Relaxed structures: SrTiF6

Films of SrTiF6 were cut with (001) or (110) faces. Each has the bulk's composition, and bare surfaces. Indices refer to the conventional cell of the ordered crystal (Fm-3m). The in-plane lattice was held at the bulk's, and all atoms relaxed.

The (001) surface of SrTiF6 (Fm-3m), 12.8 Å film, relaxed in HSE06:
24
Lattice="6.0636 0 0 0 6.0636 0 0 0 25.2831" pbc="T T F"
F 0 0 6.514
Ti 0 0 8.29
F 1.336 1.336 8.335
F 4.728 1.336 8.335
F 1.336 4.728 8.335
F 4.728 4.728 8.335
Sr 3.032 3.032 8.443
F 0 0 10.201
F 3.032 3.032 10.776
Sr 0 0 12.642
F 1.716 1.716 12.642
F 4.347 1.716 12.642
Ti 3.032 3.032 12.642
F 1.716 4.347 12.642
F 4.347 4.347 12.642
F 3.032 3.032 14.507
F 0 0 15.082
Sr 3.032 3.032 16.84
F 1.336 1.336 16.948
F 4.728 1.336 16.948
F 1.336 4.728 16.948
F 4.728 4.728 16.948
Ti 0 0 16.993
F 0 0 18.77

The (001) surface of SrTiF6 (Fm-3m), 12.8 Å film, relaxed in PBEsol:
24
Lattice="6.0408 0 0 0 6.0408 0 0 0 25.2831" pbc="T T F"
F 0 0 6.523
Ti 0 0 8.307
F 1.339 1.339 8.35
F 4.702 1.339 8.35
F 1.339 4.702 8.35
F 4.702 4.702 8.35
Sr 3.02 3.02 8.46
F 0 0 10.222
F 3.02 3.02 10.772
Sr 0 0 12.642
F 1.702 1.702 12.642
F 4.339 1.702 12.642
Ti 3.02 3.02 12.642
F 1.702 4.339 12.642
F 4.339 4.339 12.642
F 3.02 3.02 14.511
F 0 0 15.061
Sr 3.02 3.02 16.823
F 1.339 1.339 16.933
F 4.702 1.339 16.933
F 1.339 4.702 16.933
F 4.702 4.702 16.933
Ti 0 0 16.977
F 0 0 18.76

The (001) surface of SrTiF6 (Fm-3m), 12.8 Å film, relaxed in r2SCAN:
24
Lattice="6.0614 0 0 0 6.0614 0 0 0 25.2831" pbc="T T F"
F 0 0 6.512
Ti 0 0 8.298
F 1.339 1.339 8.343
F 4.723 1.339 8.343
F 1.339 4.723 8.343
F 4.723 4.723 8.343
Sr 3.031 3.031 8.438
F 0 0 10.212
F 3.031 3.031 10.77
Sr 0 0 12.642
F 1.711 1.711 12.642
F 4.35 1.711 12.642
Ti 3.031 3.031 12.642
F 1.711 4.35 12.642
F 4.35 4.35 12.642
F 3.031 3.031 14.513
F 0 0 15.071
Sr 3.031 3.031 16.845
F 1.339 1.339 16.94
F 4.723 1.339 16.94
F 1.339 4.723 16.94
F 4.723 4.723 16.94
Ti 0 0 16.985
F 0 0 18.771

The (110) surface of SrTiF6 (Fm-3m), 9.1 Å film, relaxed in HSE06:
24
Lattice="6.0636 0 0 0 8.5753 0 0 0 21.6855" pbc="T T F"
F 1.72 0 6.547
F 4.344 0 6.547
Ti 3.032 0 7.746
F 3.032 1.956 7.773
F 3.032 6.62 7.773
Sr 3.032 4.288 7.952
F 1.735 0 9.162
F 4.328 0 9.162
F 1.312 4.288 9.507
F 4.751 4.288 9.507
Sr 0 0 10.843
F 0 2.456 10.843
Ti 0 4.288 10.843
F 0 6.119 10.843
F 1.312 4.288 12.179
F 4.751 4.288 12.179
F 1.735 0 12.524
F 4.328 0 12.524
Sr 3.032 4.288 13.734
Ti 3.032 0 13.94
F 3.032 1.956 13.912
F 3.032 6.62 13.912
F 1.72 0 15.138
F 4.344 0 15.138

The (110) surface of SrTiF6 (Fm-3m), 9.1 Å film, relaxed in PBEsol:
24
Lattice="6.0408 0 0 0 8.543 0 0 0 21.6855" pbc="T T F"
F 1.702 0 6.556
F 4.338 0 6.556
Ti 3.02 0 7.757
F 3.02 1.961 7.78
F 3.02 6.582 7.78
Sr 3.02 4.271 7.961
F 1.722 0 9.177
F 4.318 0 9.177
F 1.315 4.271 9.504
F 4.726 4.271 9.504
Sr 0 0 10.843
F 0 2.436 10.843
Ti 0 4.271 10.843
F 0 6.107 10.843
F 1.315 4.271 12.182
F 4.726 4.271 12.182
F 1.722 0 12.509
F 4.318 0 12.509
Sr 3.02 4.271 13.724
Ti 3.02 0 13.928
F 3.02 1.961 13.906
F 3.02 6.582 13.906
F 1.702 0 15.129
F 4.338 0 15.129

The (110) surface of SrTiF6 (Fm-3m), 9.1 Å film, relaxed in r2SCAN:
24
Lattice="6.0614 0 0 0 8.5722 0 0 0 21.6855" pbc="T T F"
F 1.712 0 6.546
F 4.35 0 6.546
Ti 3.031 0 7.751
F 3.031 1.956 7.782
F 3.031 6.617 7.782
Sr 3.031 4.286 7.94
F 1.731 0 9.169
F 4.33 0 9.169
F 1.317 4.286 9.504
F 4.745 4.286 9.504
Sr 0 0 10.843
F 0 2.448 10.843
Ti 0 4.286 10.843
F 0 6.124 10.843
F 1.317 4.286 12.182
F 4.745 4.286 12.182
F 1.731 0 12.516
F 4.33 0 12.516
Sr 3.031 4.286 13.745
Ti 3.031 0 13.934
F 3.031 1.956 13.903
F 3.031 6.617 13.903
F 1.712 0 15.139
F 4.35 0 15.139
